Relaxed surfaces of V7Te10 (C2/m)

Miller indices refer to the conventional cell with roughly a = 14.2 Å, b = 4.0 Å, c = 14.8 Å, beta = 92.5°. A slab's termination, or an adsorbate's site, needn't be the most stable one. Unless it was free, the lattice is the bulk crystal's, which may come from another functional.

A (20-1) slab (20 Te and 14 V atoms, net moment 30 μB), relaxed in r2SCAN+rVV10:
34
Lattice="3.948 0 0 1.974 16.164 0 0 0 26.4659" pbc="T T F"
Te 3.948 6.516 7.164
Te 3.948 2.832 7.468
V 1.974 4.787 7.823
Te 3.948 15.777 8.435
Te 3.948 12.045 8.574
V 1.974 13.964 9.014
V 1.974 2.232 9.44
Te 1.974 8.737 9.529
V 3.948 6.823 9.935
Te 1.974 4.872 10.369
V 1.974 11.354 10.528
V 3.948 15.773 11.197
Te 3.948 1.62 11.352
Te 1.974 13.917 11.592
V 1.974 8.677 12.198
Te 3.948 10.707 12.421
Te 3.948 6.913 12.637
Te 1.974 3.844 13.829
Te 1.974 0.05 14.045
V 3.948 2.08 14.268
Te 1.974 13.004 14.873
Te 1.974 9.137 15.114
V 3.948 11.148 15.269
V 1.974 15.567 15.938
Te 3.948 5.886 16.097
V 1.974 3.934 16.531
Te 3.948 2.02 16.937
V 3.948 8.525 17.026
V 1.974 12.957 17.452
Te 3.948 14.876 17.892
Te 3.948 11.144 18.031
V 3.948 5.97 18.643
Te 1.974 7.926 18.998
Te 1.974 4.241 19.302
